Relaxed surfaces of Pd2NiSi3 (P21/c)

Miller indices refer to the conventional cell with roughly a = 10.3 Å, b = 5.4 Å, c = 6.9 Å, beta = 119.9°. A slab's termination, or an adsorbate's site, needn't be the most stable one. Unless it was free, the lattice is the bulk crystal's, which may come from another functional.

A (100) slab (4 Ni, 8 Pd and 12 Si atoms), relaxed in RPBE:
24
Lattice="5.5795 0 0 0 6.9634 0 0 0 22.1618" pbc="T T F"
Si 4.658 2.49 7.346
Si 3.711 5.971 7.346
Pd 5.577 0.385 8.175
Pd 2.792 3.867 8.175
Pd 2.855 1.071 8.422
Pd 5.514 4.552 8.422
Si 1.002 2.474 9.151
Si 1.788 5.955 9.151
Si 4.53 1.032 10.306
Si 3.84 4.514 10.306
Ni 2.766 2.462 10.954
Ni 0.023 5.943 10.954
Ni 5.556 3.035 11.208
Ni 2.813 6.517 11.208
Si 1.05 0.983 11.856
Si 1.74 4.465 11.856
Si 3.792 3.023 13.01
Si 4.577 6.505 13.01
Pd 2.724 0.944 13.739
Pd 0.065 4.426 13.739
Pd 0.002 1.63 13.987
Pd 2.788 5.112 13.987
Si 1.868 3.007 14.816
Si 0.921 6.488 14.816

A (100) slab with CO added as an adsorbate (1 C, 4 Ni, 1 O, 8 Pd and 12 Si atoms), relaxed in RPBE with the first 14 atoms held:
26
Lattice="5.5795 0 0 0 6.9634 0 0 0 22.1618" pbc="T T F"
Si 4.658 2.49 6.096
Si 3.711 5.971 6.096
Pd 5.577 0.385 6.925
Pd 2.792 3.867 6.925
Pd 2.855 1.071 7.172
Pd 5.514 4.552 7.172
Si 1.002 2.474 7.901
Si 1.788 5.955 7.901
Si 4.53 1.032 9.056
Si 3.84 4.514 9.056
Ni 2.766 2.462 9.704
Ni 0.023 5.943 9.704
Ni 5.556 3.035 9.958
Ni 2.813 6.517 9.958
Si 1.039 0.984 10.614
Si 1.734 4.476 10.595
Si 3.818 2.993 11.771
Si 4.615 6.463 11.786
Pd 2.748 0.906 12.478
Pd 0.074 4.398 12.552
Pd 2.803 5.073 12.744
Pd 5.573 1.57 12.783
Si 1.837 2.95 13.525
Si 0.97 6.457 13.594
C 2.376 2.935 15.289
O 2.672 2.91 16.413

A (100) slab with CO added as an adsorbate (1 C, 4 Ni, 1 O, 8 Pd and 12 Si atoms), relaxed in RPBE with the first 14 atoms held:
26
Lattice="5.5795 0 0 0 6.9634 0 0 0 22.1618" pbc="T T F"
Si 4.658 2.49 6.096
Si 3.711 5.971 6.096
Pd 5.577 0.385 6.925
Pd 2.792 3.867 6.925
Pd 2.855 1.071 7.172
Pd 5.514 4.552 7.172
Si 1.002 2.474 7.901
Si 1.788 5.955 7.901
Si 4.53 1.032 9.056
Si 3.84 4.514 9.056
Ni 2.766 2.462 9.704
Ni 0.023 5.943 9.704
Ni 5.556 3.035 9.958
Ni 2.813 6.517 9.958
Si 1.755 4.452 10.519
Si 1.074 1.019 10.716
Si 3.763 2.959 11.81
Si 4.584 6.619 11.823
Pd 0.024 4.457 12.248
Pd 2.814 5.121 12.558
Pd 2.706 0.991 12.69
Pd 0.016 1.624 12.894
Si 0.998 6.251 13.703
Si 1.6 3.37 13.778
C 1.092 4.866 15.246
O 0.985 4.866 16.426
